Relaxed point defects in GdYGa2O6 (Pmc21)

Each is one defect in a periodic cell, named by the atoms that it adds and removes. Nearby atoms may have rearranged, and its site needn't be the most stable one. Unless it was free, the lattice is the bulk crystal's, which may come from another functional.

One Y vacancy (Ga16Gd8O48Y7, net moment 1 μB), relaxed in r2SCAN:
79
Lattice="0 -10.5759 0 -7.5814 -5.288 -5.5386 15.1628 10.5759 0" pbc="T T T"
Gd 0.058 -4.132 -5.46
Gd 7.522 -4.132 -5.46
O -3.791 -11.161 -5.368
O 3.79 -0.897 -5.364
O -3.791 -6.428 -5.307
O 3.79 -6.045 -5.263
Ga 1.847 -1.353 -5.199
Ga 5.733 -1.353 -5.199
Ga 1.924 -6.64 -5.116
Ga -5.662 -6.542 -5.126
Ga -1.92 -6.542 -5.126
O -0.141 -1.897 -5.056
O 7.721 -1.897 -5.056
Ga 5.657 3.936 -5.116
Ga -5.574 -11.755 -5.023
Ga -2.008 -11.755 -5.023
O 0.017 -7.101 -4.977
Y 3.79 1.289 -4.973
O 7.564 3.475 -4.977
Y -3.791 -8.954 -4.76
Y 3.79 -3.821 -4.803
O 1.458 0.224 -4.118
O 6.122 0.224 -4.118
O -1.452 -10.217 -4.025
O -1.423 -5.061 -4.013
O 1.588 -5.05 -4.003
O 5.992 -5.05 -4.003
O 9.033 0.359 -4.025
O 9.004 5.515 -4.013
O 2.231 -2.35 -3.507
O 5.349 -2.35 -3.507
O -2.26 -7.652 -3.417
O 2.338 -7.714 -3.401
O -2.234 -2.211 -3.401
O 9.814 -2.211 -3.401
O 5.242 2.862 -3.401
O 9.84 2.923 -3.417
O 3.79 0.58 -2.779
Gd 0.002 -6.561 -2.682
Gd -0.026 -1.256 -2.742
Gd 7.607 -1.256 -2.742
Gd 7.578 4.015 -2.682
O 3.79 -4.304 -2.57
Ga -1.983 -3.952 -2.565
O 11.372 0.761 -2.582
Ga 9.563 6.623 -2.565
Ga 1.951 1.176 -2.529
Ga 5.629 1.176 -2.529
Ga -1.899 -9.265 -2.365
Ga 1.86 -3.944 -2.386
Ga 5.72 -3.944 -2.386
Ga 9.48 1.311 -2.365
O 11.372 6.11 -2.353
O -0.037 -3.488 -2.278
O 7.617 -3.488 -2.278
Y 3.79 -6.438 -2.157
O 0.123 -8.76 -2.141
O 7.458 1.816 -2.141
Y 3.79 -1.504 -1.995
Y 11.372 -1.417 -1.976
Y 11.372 3.939 -2.042
O -1.513 -10.846 -1.255
O 1.602 -5.651 -1.289
O 5.979 -5.651 -1.289
O -1.52 -5.571 -1.279
O 1.554 -0.254 -1.274
O 6.026 -0.254 -1.274
O 9.093 -0.27 -1.255
O 9.1 5.005 -1.279
O 3.123 -8.319 -0.7
O 2.192 -2.96 -0.722
O 5.389 -2.96 -0.722
O 9.863 -2.898 -0.681
O 4.457 2.257 -0.7
O 9.836 2.326 -0.701
O 12.907 2.326 -0.701
O 12.881 7.678 -0.681
Gd -0.027 -4.008 -0.028
Gd 7.607 -4.008 -0.028
